Relaxed structures: amorphous SiO2/HfO2 with an oxide layer of 50% Ba and 50% Gd

Each slab has the added oxide between SiO2 below and HfO2 above. Learned potentials melted, quenched and relaxed it. DFT then relaxed only its middle, for up to 12 steps.

A slab (Ba4Gd4Hf24O106Si24), relaxed in r2SCAN:
162
Lattice="10.5 0 0 0 10.5 0 0 0 30" pbc="T T F"
O 4.816 9.271 5.478
O 5.303 1.534 5.604
O 2.946 6.941 5.701
O 7.318 10.379 5.689
O 1.127 8.597 5.792
O 5.71 4.229 5.905
Si 5.718 0.02 6.052
O 1.994 0.681 6.122
O 5.503 6.865 6.186
Si 4.252 7.87 6.194
O 0.053 6.23 6.268
O 7.854 5.862 6.404
Si 1.434 7.113 6.387
O 9.991 10.393 6.395
Si 5.011 2.874 6.486
O 3.381 3.003 6.452
O 0.699 2.908 6.562
Si 1.025 9.971 6.621
Si 8.499 0.38 6.701
O 8.59 2.023 6.679
Si 6.28 5.552 6.693
Si 2.096 2.129 6.878
Si 9.253 5.872 7.236
Si 9.8 2.844 7.409
O 5.594 0.103 7.675
O 3.852 8.416 7.661
O 9.397 4.352 7.775
O 5.571 2.79 8.031
O 1.685 7.072 8.007
O 8.112 10.235 8.144
O 1.512 9.627 8.151
O 6.005 5.307 8.294
O 2.183 1.842 8.482
O 9.069 6.907 8.5
Si 2.499 8.381 8.542
O 10.091 1.973 8.745
Si 6.66 10.375 8.857
Si 5.738 3.947 9.17
O 6.999 8.702 9.513
Si 0.979 1.85 9.591
Si 8.433 7.864 9.707
O 7.11 3.676 9.986
O 2.829 8.188 10.05
O 6.312 0.572 10.23
O 9.684 8.834 10.163
O 4.526 3.985 10.253
O 0.874 0.456 10.404
O 1.181 3.089 10.632
O 8.114 6.978 11.045
Si 0.033 9.787 11.151
Si 7.348 3.361 11.554
Si 2.733 8.481 11.611
O 8.686 2.469 11.675
Si 4.496 3.495 11.825
Gd 6.003 9.624 11.935
O 1.201 8.954 11.98
O 3.824 9.596 11.955
O 5.921 2.759 12.133
O 3.198 2.565 12.167
Si 1.593 3.091 12.227
O 9.483 10.485 12.19
O 7.548 4.779 12.345
O 5.841 7.002 12.317
Si 7.44 6.417 12.415
O 3.133 7.106 12.354
Si 9.499 1.534 12.773
O 0.638 1.879 12.833
O 4.375 4.813 12.77
Si 4.446 6.432 13.039
O 1.487 4.351 13.187
O 8.046 6.852 13.809
O 5.804 10.164 13.922
Ba 2.944 0.271 14.092
O 8.821 1.791 14.16
O 4.363 6.597 14.611
Ba 9.632 4.882 14.673
O 3.45 2.515 15.242
Gd 3.032 4.628 15.182
O 6.579 2.67 15.782
Gd 6.341 0.552 15.868
O 1.158 4.626 16.214
Ba 6.445 7.25 16.238
O 1.479 0.739 16.376
Ba 9.699 1.728 16.477
O 4.96 4.718 16.673
O 7.688 4.879 16.704
O 4.361 0.158 16.829
Si 6.376 3.888 16.761
O 8.014 10.087 16.815
Hf 3.031 1.665 16.993
O 3.018 3.307 18.265
O 6.345 3.454 18.38
O 9.591 3.434 18.48
Gd 1.008 4.789 18.498
O 6.178 8.71 18.486
O 6.293 0.755 18.638
O 2.976 6.015 18.581
O 9.613 6.081 18.59
O 2.746 8.808 18.644
O 9.887 8.787 18.643
O 6.27 5.997 18.717
O 9.823 0.746 18.767
O 2.754 0.776 18.845
Hf 8.065 9.941 18.836
Hf 4.533 4.787 18.904
Hf 8.094 4.787 18.955
Hf 4.538 9.935 18.962
Hf 1.032 9.91 19.115
Hf 2.769 7.339 20.149
Hf 6.317 2.071 20.161
Hf 2.786 2.21 20.243
Hf 9.77 2.181 20.171
O 1.071 3.217 20.166
Hf 6.262 7.396 20.183
Hf 9.799 7.363 20.152
O 4.575 3.279 20.294
O 7.996 8.476 20.278
O 7.973 3.288 20.381
O 4.531 8.493 20.407
O 1.039 6.048 20.537
O 1.05 8.527 20.518
O 4.582 0.722 20.604
O 8.008 0.741 20.582
O 4.52 5.966 20.621
O 8.045 5.983 20.634
O 1.027 0.741 20.671
O 2.782 1.885 22.265
O 6.277 1.881 22.267
O 9.782 1.88 22.272
O 2.784 7.135 22.273
O 6.279 7.131 22.276
O 9.779 7.131 22.276
O 2.776 4.608 22.468
O 6.278 4.607 22.467
O 9.782 4.604 22.467
O 2.778 9.859 22.471
O 6.28 9.854 22.466
O 9.779 9.855 22.463
Hf 1.028 0.471 22.752
Hf 4.53 0.469 22.754
Hf 8.029 0.47 22.753
Hf 1.029 5.719 22.76
Hf 4.528 5.721 22.761
Hf 8.031 5.721 22.758
Hf 2.779 3.132 23.853
Hf 6.277 3.134 23.851
Hf 9.78 3.134 23.854
Hf 2.779 8.385 23.857
Hf 6.28 8.383 23.858
Hf 9.78 8.387 23.855
O 1.037 1.839 24.226
O 4.531 1.839 24.225
O 8.022 1.842 24.223
O 1.035 7.091 24.23
O 4.529 7.088 24.235
O 8.031 7.091 24.231
O 1.027 4.279 24.286
O 4.525 4.279 24.281
O 8.031 4.281 24.278
O 1.025 9.532 24.28
O 4.53 9.528 24.279
O 8.03 9.532 24.279

A slab (Ba4Gd4Hf24O106Si24), relaxed in r2SCAN:
162
Lattice="10.5 0 0 0 10.5 0 0 0 29" pbc="T T F"
O 3.835 1.949 5.154
O 5.42 7.312 5.153
O 4.566 9.791 5.236
O 7.179 9.641 5.314
O 4.214 4.76 5.401
O 2.009 0.063 5.588
O 0.617 8.298 5.645
O 9.753 10.49 5.646
O 2.869 7.014 5.692
Si 5.799 8.831 5.719
Si 3.579 0.453 5.797
O 0.619 5.64 5.78
Si 4.319 6.324 5.896
O 7.817 1.751 6.003
Si 3.627 3.347 6
Si 8.202 0.136 6.126
Si 0.658 9.84 6.142
O 2.006 3.444 6.178
Si 1.352 7.005 6.24
O 9.778 3.491 6.288
Si 0.667 4.243 6.61
Si 8.435 2.931 6.988
O 5.976 8.555 7.312
O 3.978 0.544 7.375
O 4.425 3.103 7.396
O 7.401 4.099 7.511
O 4.625 6.351 7.499
O 8.092 10.269 7.721
O 0.725 9.852 7.751
O 1.272 7.04 7.874
O 9.254 6.034 8.097
Si 4.677 1.736 8.234
O 0.771 4.534 8.209
Si 5.634 7.336 8.325
O 8.822 2.155 8.355
O 6.238 1.427 8.558
Si 7.94 5.222 8.608
Si 0.28 6.016 8.665
Si 7.788 0.97 8.769
O 6.863 6.361 8.775
Si 1.07 9.713 9.34
O 4.918 8.052 9.548
O 3.937 1.989 9.668
O 2.399 8.835 9.816
O 1.114 0.688 9.917
O 8.286 4.498 10.024
O 10.296 8.902 9.976
O 0.255 6.335 10.245
O 7.856 0.665 10.361
Si 3.689 8.223 10.585
O 4.615 4.192 11.031
Si 10.032 7.66 10.957
Si 4.291 2.59 11.127
O 3.459 6.633 11.125
O 8.423 7.439 11.059
O 6.112 6.283 11.412
Si 8.78 4.114 11.529
Si 7.184 1.381 11.649
O 5.613 1.748 11.603
Gd 0.886 1.718 11.71
Si 4.667 5.67 11.692
O 10.321 3.782 11.758
O 4.241 9.067 11.828
O 7.905 2.792 11.982
O 3.134 2.438 12.239
Si 7.482 6.726 12.174
O 0.155 7.722 12.421
O 8.246 5.295 12.572
O 7.294 0.37 12.94
O 9.879 0.614 12.873
O 1.966 0.224 12.951
Ba 1.518 5.583 13.152
O 4.434 5.543 13.306
O 7.077 7.641 13.416
Gd 5.475 9.258 13.503
Si 8.684 0.444 13.948
Gd 0.638 9.238 13.963
Hf 3.053 1.249 14.184
O 2.071 7.689 14.42
O 4.96 0.69 14.617
Ba 6.731 3.259 14.591
O 8.932 9.554 14.724
O 1.974 2.733 14.947
Si 4.495 6.075 14.89
O 8.554 1.646 14.986
O 4.615 7.718 15.015
O 3.137 5.467 15.538
O 2.512 10.357 15.496
O 5.813 5.494 15.626
O 4.588 3.196 16.143
Ba 7.41 7.818 16.238
Hf 2.728 8.372 16.169
O 0.727 8.846 16.449
Hf 2.579 3.727 16.609
Ba 0.064 0.992 16.765
Gd 4.814 1.01 17.062
O 7.234 3.473 17.322
O 4.216 9.238 17.362
O 0.756 3.534 17.512
Hf 5.529 4.513 17.587
O 2.067 7.016 17.628
O 2.912 2.019 17.678
O 6.5 6.266 18.027
O 6.688 9.976 18.031
O 9.17 6.861 18.143
Hf 0.249 7.999 18.208
O 3.582 4.72 18.329
O 9.682 9.622 18.522
O 5.298 2.678 18.674
O 9.106 1.722 18.965
Hf 7.413 2.87 19.233
Hf 5.023 9.219 19.227
O 4.106 0.481 19.426
Hf 0.097 3.18 19.366
Hf 2.659 6.307 19.425
O 8.938 4.375 19.519
Hf 7.815 6.157 19.464
Hf 8.067 10.088 19.495
Hf 3.421 2.268 19.606
O 4.088 7.591 19.6
O 1.446 1.644 19.853
O 6.5 4.606 19.924
O 1.26 7.785 19.911
O 7.017 8.235 19.93
O 6.851 1.067 20.047
O 1.486 4.59 19.99
O 5.12 2.834 21.564
O 10.375 2.818 21.565
O 5.123 6.324 21.564
O 10.379 6.321 21.567
O 5.122 9.821 21.557
O 10.372 9.827 21.56
O 2.399 2.828 21.764
O 7.649 2.827 21.759
O 2.402 6.325 21.76
O 7.654 6.322 21.753
O 2.399 9.826 21.752
O 7.646 9.823 21.763
Hf 1.284 1.075 22.046
Hf 6.536 1.076 22.046
Hf 6.533 4.576 22.049
Hf 1.286 8.076 22.044
Hf 6.535 8.071 22.045
Hf 1.286 4.576 22.051
Hf 3.87 2.827 23.15
Hf 9.12 2.823 23.147
Hf 3.871 6.326 23.149
Hf 9.119 6.321 23.147
Hf 3.87 9.825 23.14
Hf 9.122 9.822 23.145
O 5.162 1.077 23.512
O 10.413 1.071 23.519
O 5.164 4.578 23.524
O 10.413 4.571 23.521
O 5.163 8.076 23.516
O 10.413 8.078 23.513
O 2.723 1.074 23.571
O 7.973 1.076 23.573
O 2.722 4.579 23.581
O 7.972 4.576 23.575
O 2.723 8.079 23.57
O 7.973 8.068 23.573

A slab (Ba4Gd4Hf24O106Si24), relaxed in r2SCAN:
162
Lattice="10.5 0 0 0 10.5 0 0 0 29" pbc="T T F"
O 3.696 0.195 5.156
O 1.957 2.213 5.194
O 0.95 10.071 5.243
O 6.264 9.827 5.356
O 7.103 7.134 5.529
O 8.821 9.131 5.539
Si 2.177 0.62 5.616
O 6.562 4.452 5.624
O 9.173 5.46 5.62
O 1.336 4.87 5.71
O 0.394 7.495 5.871
Si 5.102 0.3 6.012
O 3.919 3.954 5.968
Si 7.304 8.705 5.984
Si 10.387 9.056 6.027
O 5.554 1.892 6.132
Si 2.313 3.588 6.06
Si 7.601 5.665 6.066
Si 0.138 5.901 6.221
Si 5.445 3.518 6.426
O 2.238 0.575 7.224
O 4.855 10.169 7.497
O 2.057 3.175 7.607
O 6.982 8.707 7.598
O 10.259 9.547 7.57
O 7.612 5.646 7.689
O 0.058 5.784 7.835
O 5.776 3.847 8.016
Si 1.889 1.726 8.292
O 4.657 7.613 8.402
Si 5.565 8.991 8.362
O 0.335 1.472 8.688
Si 6.919 4.729 8.82
Si 10.296 10.442 8.898
O 2.064 6.879 9.063
Si 0.687 6.054 9.353
O 2.916 1.492 9.499
O 8.852 0.088 9.572
Si 3.538 7.321 9.666
O 5.812 9.709 9.765
O 7.339 3.575 9.891
O 7.012 6.01 9.915
O 9.865 6.863 9.93
O 0.809 9.634 9.859
O 1.145 4.928 10.515
O 3.146 8.73 10.499
Si 8.434 6.519 10.629
O 4.133 6.339 10.749
O 9.255 2.342 10.924
Si 8.802 0.761 11.069
Si 3.097 1.464 11.086
Si 1.761 9.372 11.09
Si 5.83 10.48 11.156
Si 8.27 3.555 11.26
O 7.195 0.77 11.415
O 4.653 1.098 11.412
O 8.834 5.114 11.405
O 7.934 7.864 11.379
O 2.63 2.896 11.636
O 2.22 0.286 11.812
Si 1.593 4.193 11.967
O 9.765 0.1 12.106
Ba 5.305 4.784 12.216
O 5.704 9.243 12.224
O 1.24 8.409 12.286
Si 7.021 8.297 12.649
O 7.6 3.436 12.717
O 0.315 3.685 12.798
O 2.6 4.944 13.022
O 9.73 6.855 13.31
O 6.462 7 13.389
Ba 3.732 7.807 13.469
Si 0.386 7.894 13.608
O 7.734 9.384 13.598
Gd 9.201 4.854 13.887
Ba 0.276 1.282 14.02
O 10.253 9.179 14.417
O 1.485 7.311 14.637
O 4.538 5.775 14.726
Si 8.686 9.293 14.905
Hf 3.173 4.37 15.053
O 1.819 2.835 15.385
O 7.626 4.795 15.455
Ba 6.096 0.998 15.628
Gd 6.309 6.648 15.732
O 8.522 0.139 15.768
O 8.18 8.023 15.752
O 4.871 8.809 15.929
O 4.617 3.28 15.959
O 10.214 4.63 15.997
O 2.354 5.143 16.614
Gd 0.701 6.673 16.62
Hf 1.12 3.369 17.159
Hf 8.335 4.478 17.292
O 0.013 8.735 17.476
O 6.306 5.168 17.635
O 9.152 6.352 17.64
O 1.026 1.361 17.827
O 6.674 2.595 17.768
Hf 4.908 3.656 17.938
O 6.328 7.648 17.887
O 2.768 7.758 17.883
Hf 4.684 8.912 17.868
Gd 8.267 8.936 17.886
O 9.685 3.117 17.954
O 2.95 3.089 18.097
O 6.088 10.341 18.138
O 3.288 10.352 18.424
Hf 1.462 9.363 18.596
O 1.018 5.553 18.877
O 8.53 0.28 19.043
O 4.447 5.263 19.278
Hf 6.759 1.366 19.375
Hf 2.668 1.575 19.393
Hf 10.012 1.612 19.393
Hf 6.29 6.354 19.4
Hf 2.785 6.461 19.443
O 8.019 5.111 19.517
Hf 9.638 6.197 19.592
O 4.786 2.309 19.685
O 4.628 7.805 19.842
O 8.238 7.737 19.866
O 1.06 0.184 19.967
O 8.218 2.555 20.031
O 1.137 2.812 20.006
O 1.222 7.881 19.963
O 6.422 6.694 21.547
O 9.918 6.693 21.549
O 2.913 1.444 21.55
O 6.418 1.444 21.55
O 9.916 1.443 21.552
O 2.921 6.695 21.55
O 6.423 3.972 21.747
O 9.921 3.972 21.749
O 2.921 9.223 21.745
O 6.419 9.222 21.742
O 9.921 9.221 21.745
O 2.921 3.971 21.75
Hf 1.17 2.86 22.036
Hf 4.673 2.861 22.035
Hf 8.171 2.859 22.037
Hf 1.171 8.111 22.032
Hf 4.67 8.11 22.03
Hf 8.17 8.11 22.03
Hf 2.919 0.197 23.135
Hf 6.419 0.194 23.134
Hf 9.918 0.196 23.135
Hf 2.922 5.446 23.137
Hf 6.423 5.449 23.135
Hf 9.921 5.446 23.137
O 1.167 1.491 23.509
O 4.667 1.492 23.507
O 8.168 1.492 23.511
O 1.171 6.741 23.505
O 4.673 6.742 23.504
O 8.17 6.745 23.508
O 1.17 4.299 23.564
O 4.674 4.302 23.561
O 8.171 4.303 23.561
O 1.169 9.55 23.557
O 4.67 9.55 23.558
O 8.167 9.551 23.554

A slab (Ba4Gd4Hf24O106Si24), relaxed in r2SCAN:
162
Lattice="10.5 0 0 0 10.5 0 0 0 30" pbc="T T F"
O 8.274 3.358 5.406
O 6.327 1.685 5.487
O 5.627 4.313 5.721
O 10.084 5.055 5.815
O 4.597 10.316 5.847
O 1.891 0.118 5.946
Si 6.782 3.162 5.978
O 0.167 2.249 6.12
O 9.786 10.264 6.247
Si 9.652 3.538 6.262
O 1.067 7.062 6.268
O 9.02 7.674 6.287
O 7.184 9.766 6.35
Si 5.993 0.391 6.415
O 3.271 8.268 6.487
Si 0.534 0.724 6.65
O 3.303 5.57 6.563
Si 10.114 6.482 6.625
Si 3.222 9.884 6.568
Si 8.67 9.215 6.778
Si 4.653 4.762 6.987
Si 2.508 6.942 6.98
O 6.888 3.154 7.606
O 4.352 3.371 7.824
O 9.363 3.619 7.845
O 5.704 0.952 7.939
O 5.41 5.811 7.953
O 3.261 10.345 8.12
O 9.987 6.098 8.217
O 0.81 0.624 8.279
Si 5.638 2.513 8.412
O 8.748 9.251 8.399
O 2.224 7.022 8.572
Si 9.175 4.836 8.884
O 6.569 7.898 8.897
O 7.698 5.417 9.148
Si 2.168 0.381 9.169
Si 6.348 6.304 9.153
Si 7.686 8.852 9.556
O 2.713 1.696 9.888
O 5.506 2.901 9.975
Si 2.718 6.31 9.996
O 3.966 5.209 10.065
O 6.929 10.106 10.285
O 9.602 4.49 10.385
O 1.85 9.789 10.365
O 1.467 5.472 10.499
O 6.136 6.431 10.793
O 8.322 7.985 10.796
Si 4.655 3.981 10.929
O 3.119 7.535 10.951
O 0.86 2.927 11.159
O 4.333 9.849 11.159
Si 0.458 4.505 11.277
Si 2.304 2.208 11.386
Si 2.925 9.079 11.401
Si 5.89 9.991 11.577
O 3.429 3.294 11.744
Si 7.153 7.298 11.77
O 5.682 4.172 12.143
O 6.3 8.597 12.347
O 6.084 0.814 12.446
Ba 9.946 0.787 12.409
O 2.091 1.158 12.534
O 8.263 2.751 12.843
O 0.251 4.903 12.788
O 7.727 6.517 13.016
O 2.439 9.063 12.951
Hf 6.385 2.632 13.195
Gd 8.803 4.698 13.665
O 2.93 6.866 14.399
Si 2.833 8.448 14.435
O 10.347 1.579 14.62
O 6.72 4.289 14.616
Ba 5.507 6.678 14.901
Ba 2.851 1.439 14.985
O 5.675 2.087 15.035
O 4.258 9.1 15.031
O 9.399 3.895 15.71
O 1.94 9.112 15.676
Si 5.897 3.518 15.845
Si 10.061 2.373 15.96
O 4.462 4.179 16.079
Ba 2.119 5.287 16.321
O 0.996 2.653 16.722
O 7.309 6.588 16.976
Hf 3.501 9.141 17.017
O 6.988 3.551 17.07
O 9.288 1.626 17.203
O 10.213 6.101 17.16
O 4.033 7.203 17.213
Hf 8.588 5.064 17.295
O 3.868 0.614 17.434
O 2.315 8.591 18.621
Hf 0.29 2.199 18.706
Gd 7.506 2.085 18.763
O 9.216 3.674 18.753
Hf 7.077 7.419 18.761
O 5.384 8.679 18.783
O 8.707 8.66 18.779
O 2.089 3.385 18.889
O 2.107 6.024 18.922
O 1.692 0.898 19.031
Hf 3.543 1.894 18.992
O 5.308 2.893 19.032
Gd 0.172 7.263 18.955
O 8.442 5.992 19.304
Hf 3.816 7.038 19.266
O 5.703 6.006 19.4
O 9.508 0.961 19.745
O 6.985 0.363 20.082
O 3.992 0.503 20.335
Gd 2.004 9.82 20.421
Hf 8.78 9.765 20.428
Hf 5.306 4.3 20.474
Hf 1.97 4.628 20.471
Hf 5.456 9.696 20.53
Hf 9.16 4.57 20.579
O 0.24 5.778 20.659
O 7.259 3.528 20.831
O 3.712 5.609 20.768
O 0.223 3.203 20.864
O 3.781 8.359 20.932
O 7.137 8.374 20.934
O 0.054 8.704 20.858
O 3.618 3.129 20.976
O 1.93 4.365 22.604
O 5.432 4.37 22.606
O 8.923 4.37 22.607
O 1.93 9.614 22.6
O 5.431 9.618 22.601
O 8.922 9.619 22.601
O 1.933 1.839 22.795
O 5.435 1.841 22.801
O 8.933 1.843 22.799
O 1.933 7.088 22.797
O 5.433 7.091 22.801
O 8.932 7.091 22.799
Hf 0.183 2.954 23.087
Hf 3.683 2.955 23.087
Hf 7.183 2.959 23.09
Hf 0.183 8.203 23.083
Hf 3.685 8.204 23.084
Hf 7.182 8.208 23.087
Hf 1.933 0.367 24.183
Hf 5.434 0.368 24.186
Hf 8.932 0.369 24.185
Hf 1.933 5.618 24.187
Hf 5.434 5.619 24.191
Hf 8.931 5.62 24.19
O 0.184 1.514 24.612
O 3.682 1.514 24.613
O 7.184 1.516 24.613
O 0.182 4.324 24.558
O 3.683 4.324 24.56
O 7.181 4.326 24.568
O 0.184 6.766 24.613
O 3.682 6.766 24.614
O 7.184 6.767 24.615
O 0.18 9.573 24.552
O 3.682 9.573 24.555
O 7.181 9.575 24.563

A slab (Ba4Gd4Hf24O106Si24), relaxed in r2SCAN:
162
Lattice="10.5 0 0 0 10.5 0 0 0 30" pbc="T T F"
O 10.432 10.447 5.314
O 2.629 0.649 5.415
O 0.204 5.222 5.412
O 7.85 9.579 5.437
O 2.8 4.302 5.532
O 0.784 2.546 5.592
O 5.471 4.987 5.644
O 8.093 5.905 5.603
O 6.049 7.687 5.796
O 9.876 7.841 5.766
O 5.212 10.276 5.811
Si 1.084 0.961 5.896
Si 1.238 4.073 5.993
Si 9.383 9.387 6.007
O 4.524 2.376 6.127
Si 6.55 6.152 6.11
Si 9.622 6.257 6.112
Si 4.257 4.004 6.227
Si 6.425 9.243 6.195
Si 4.026 0.804 6.283
O 1.032 0.646 7.483
O 1.184 4.244 7.605
O 9.28 9.691 7.612
O 6.723 6.075 7.705
O 9.85 6.064 7.731
O 3.598 0.367 7.817
O 4.113 4.438 7.784
O 6.734 9.429 7.797
Si 2.177 0.593 8.605
Si 0.467 5.274 8.625
Si 8.024 10.09 8.561
O 7.815 1.216 8.651
O 5.628 2.714 8.931
Si 4.783 4.06 9.199
O 1.51 6.361 9.169
O 2.208 2.035 9.307
Si 6.7 6.357 9.331
Si 6.789 1.9 9.715
O 1.913 9.938 9.687
O 10.429 4.361 9.852
O 5.827 5.092 9.882
O 5.877 7.631 9.911
O 8.112 6.494 10.128
O 8.203 9.616 10.059
O 3.684 3.884 10.382
O 6.033 0.81 10.631
Si 2.699 2.622 10.715
Si 1.95 6.613 10.7
O 3.52 6.915 10.664
O 7.653 2.798 10.752
O 4.345 9.441 10.851
Si 4.755 7.889 11.063
O 1.167 7.927 11.239
Si 1.386 9.534 11.166
O 10.436 10.249 11.33
O 3.658 1.542 11.439
Si 4.753 0.356 11.508
Si 0.283 4.32 11.46
Si 8.884 9.874 11.486
O 1.447 3.002 11.632
O 1.622 5.372 11.666
Si 8.518 6.703 11.725
O 9.761 5.667 11.98
O 8.68 8.365 12.106
Si 8.244 2.455 12.241
O 8.399 0.745 12.314
O 9.716 3.238 12.352
O 2.212 9.942 12.457
O 4.969 7.589 12.643
O 7.461 6.203 12.807
O 5.132 0.135 13.045
Ba 5.357 4.753 13.096
O 7.381 3.139 13.393
Gd 3.028 8.386 13.862
Ba 0.765 1.123 13.977
Gd 9.075 4.958 14.253
O 9.821 7.183 14.376
Si 4.796 0.467 14.633
Ba 7.235 8.258 14.619
O 3.363 1.263 14.787
O 1.376 9.303 15.202
O 4.431 9.444 15.225
O 6.127 1.065 15.25
O 2.471 6.821 15.318
O 1.181 3.258 15.363
O 7.389 5.586 15.483
O 4.614 3.852 15.577
Hf 0.561 7.469 15.822
O 8.893 3.113 15.878
Hf 2.973 2.876 16.206
Gd 6.65 2.917 16.336
O 10.169 5.442 16.302
Gd 2.843 10.036 16.906
Ba 4.471 6.118 16.982
Hf 10.384 3.501 17.051
O 9.477 7.858 17.099
O 1.447 1.413 17.191
Hf 8.284 6.063 17.246
O 6.693 7.63 17.2
O 4.123 1.512 17.265
O 2.313 4.076 17.706
O 6.716 4.753 18.008
O 1.401 8.569 17.962
O 6.614 1.577 18.188
O 4.226 8.55 18.325
O 9.673 1.805 18.418
O 9.181 4.546 18.461
Hf 6.45 8.29 19.018
Hf 9.825 8.284 19.024
Hf 1.09 1.178 19.126
Hf 4.694 1.383 19.127
O 2.888 0.262 19.235
O 3.062 6.271 19.152
O 8.239 6.922 19.194
O 8.105 9.563 19.153
Hf 8.116 1.147 19.4
O 4.272 3.25 19.513
Hf 2.647 8.118 19.497
Hf 2.73 4.417 19.694
Hf 7.612 4.728 19.8
O 0.491 6.899 19.846
O 1.152 3.05 19.877
O 0.152 10.062 19.871
O 5.732 10.243 19.909
O 5.973 6.638 20.105
O 7.524 2.83 20.295
O 3.869 8.467 21.233
O 9.236 4.917 21.402
O 3.902 5.098 21.438
O 9.291 1.231 21.478
O 9.329 8.32 21.545
O 4.102 1.411 21.616
O 1.367 4.914 21.618
O 1.29 8.376 21.559
O 1.307 1.258 21.704
Hf 0.467 3.122 21.846
O 6.562 4.615 21.908
Hf 0.261 6.577 21.864
Hf 0.179 10.073 21.928
Hf 5.294 10.071 21.852
Hf 5.503 6.441 22.035
O 6.538 8.467 22.079
O 6.613 0.982 22.504
Hf 5.414 2.92 22.994
Hf 2.777 8.349 22.973
Hf 8.141 4.8 23.092
Hf 2.897 5.05 23.127
Hf 8.199 8.142 23.13
Hf 2.829 1.163 23.226
Hf 8.374 1.463 23.225
O 2.053 3.127 23.296
O 9.638 3.126 23.371
O 9.447 6.552 23.434
O 4.126 6.879 23.409
O 4.072 9.886 23.422
O 1.634 6.667 23.462
O 1.523 10.009 23.535
O 7.007 6.492 23.553
O 9.046 10.037 23.578
O 7.225 3.072 23.934
O 4.585 4.405 23.913
O 4.355 1.853 24.233

A slab (Ba4Gd4Hf24O106Si24), relaxed in r2SCAN:
162
Lattice="10.5 0 0 0 10.5 0 0 0 30" pbc="T T F"
O 8.019 7.15 5.415
O 6.321 9.27 5.521
O 5.318 6.712 5.667
O 4.869 4.063 5.808
O 8.17 0.663 5.87
O 5.598 1.404 6.042
Si 6.573 7.713 5.993
O 0.346 6.641 6.062
O 3.066 2.214 6.22
Si 6.651 0.181 6.307
O 2.818 5.676 6.314
Si 4.449 5.534 6.408
O 0.367 1.914 6.458
Si 4.62 2.615 6.54
Si 9.285 6.987 6.454
O 8.524 3.012 6.639
Si 9.27 1.555 6.736
O 1.88 10.378 6.785
Si 1.857 1.486 7.017
Si 1.638 6.504 7.064
O 9.398 8.479 7.106
O 8.886 5.684 7.336
O 2.342 7.92 7.384
O 6.735 7.722 7.613
Si 8.494 4.187 7.752
O 6.513 10.289 7.905
O 4.791 5.529 8.003
Si 1.972 9.331 8.019
O 9.37 0.597 8.059
O 4.869 2.918 8.142
Si 9.541 9.507 8.362
O 7.057 4.287 8.453
O 1.124 5.967 8.531
O 2.27 1.735 8.605
Si 6.81 8.898 8.723
O 9.59 3.572 8.78
Si 5.484 4.293 8.797
O 0.569 9.319 8.855
O 3.149 9.835 9.011
O 8.366 8.994 9.356
Si 3.124 0.824 9.663
O 4.698 1.08 9.947
O 5.896 9.106 10.048
Si 1.348 5.592 10.136
Si 9.745 3.524 10.4
O 5.305 4.354 10.378
O 2.932 5.374 10.476
O 0.756 4.095 10.58
Si 5.609 0.05 10.827
O 9.431 1.991 10.9
O 2.365 0.672 11.075
O 0.727 6.661 11.134
O 6.979 0.804 11.221
O 8.719 4.478 11.227
Si 4.106 4.744 11.386
Ba 0.024 9.065 11.738
Si 8.318 1.413 11.986
O 3.569 3.431 12.18
O 4.695 10.247 12.152
Si 3.055 10.432 12.42
O 4.563 5.815 12.494
O 2.246 9.13 12.725
Si 8.303 4.293 12.825
O 8.886 0.259 12.906
O 7.844 2.692 12.896
O 7.016 5.192 13.164
O 2.925 1.169 13.486
Ba 1.422 5.472 13.498
Si 3.61 2.687 13.648
Si 5.683 5.974 13.713
O 9.553 4.546 13.804
O 5.939 7.521 14.065
O 5.034 2.462 14.316
O 2.509 3.391 14.618
Ba 6.685 0.304 14.657
O 5.066 5.326 15.078
O 2.356 9.744 15.588
Gd 1.875 1.339 15.705
Gd 5.617 7.288 16.276
Ba 8.862 3.674 16.421
O 7.57 8.851 16.434
O 6.868 2.096 16.519
Gd 5.069 3.327 16.479
O 10.342 8.404 16.614
O 0.039 1.469 16.826
O 3.599 1.658 16.896
O 7.016 5.812 17.022
O 3.281 7.175 16.97
Hf 1.841 8.624 17
Si 8.9 8.717 17.315
O 8.986 9.998 18.416
O 8.798 7.537 18.508
O 1.85 10.094 18.462
O 5.364 7.486 18.648
Gd 6.955 1.12 18.658
O 8.855 2.3 18.681
O 5.162 2.425 18.66
O 5.041 4.996 18.651
O 5.09 10.231 18.717
Hf 0.033 1.202 18.818
O 1.777 2.215 18.787
O 1.663 5.08 18.775
O 1.561 7.557 18.832
Hf 3.565 1.172 18.93
O 8.878 5.024 18.855
Hf 6.996 6.209 18.969
Hf 3.467 6.374 18.977
Hf 10.497 6.276 19.288
Hf 5.313 8.929 20.197
Hf 1.775 3.645 20.277
Hf 8.728 3.57 20.304
Hf 5.222 3.696 20.266
O 3.518 7.855 20.349
Hf 1.74 9.018 20.302
Hf 8.72 8.967 20.316
O 6.973 2.593 20.41
O 7.095 7.78 20.38
O 0.013 2.569 20.472
O 3.522 2.562 20.513
O 10.384 7.782 20.612
O 0.029 10.343 20.578
O 7.077 10.273 20.644
O 3.459 5.122 20.703
O 6.926 5.075 20.667
O 3.358 10.358 20.68
O 0.037 5.059 20.81
O 1.736 3.936 22.369
O 5.231 3.938 22.372
O 8.741 3.94 22.371
O 1.731 9.187 22.364
O 5.241 9.188 22.365
O 8.736 9.19 22.364
O 1.74 1.216 22.552
O 5.234 1.216 22.557
O 8.737 1.216 22.557
O 1.737 6.462 22.562
O 5.236 6.464 22.559
O 8.734 6.465 22.56
Hf 3.486 0.098 22.843
Hf 6.986 0.099 22.845
Hf 10.488 0.096 22.844
Hf 3.486 5.345 22.854
Hf 6.985 5.348 22.851
Hf 10.485 5.346 22.854
Hf 1.736 7.931 23.948
Hf 5.237 7.933 23.948
Hf 8.736 7.936 23.949
Hf 1.739 2.68 23.95
Hf 5.235 2.681 23.952
Hf 8.739 2.681 23.95
O 3.482 3.972 24.328
O 6.986 3.974 24.322
O 10.491 3.974 24.328
O 3.484 9.222 24.311
O 6.988 9.228 24.32
O 10.485 9.226 24.319
O 3.486 1.528 24.377
O 6.986 1.534 24.373
O 10.49 1.531 24.371
O 3.488 6.782 24.38
O 6.985 6.785 24.377
O 10.484 6.784 24.377
